Relaxed crystal structures

Ho2Mn2O7 (Fd-3m), relaxed in r2SCAN:
{"group": "Fd-3m", "origin": 2, "cell": {"a": 9.86}, "sites": [["Ho", "16c", 0, 0, 0], ["Mn", "16d", 0.5, 0.5, 0.5], ["O", "8a", 0.125, 0.125, 0.125], ["O", "48f", 0.4215, 0.125, 0.125]]}
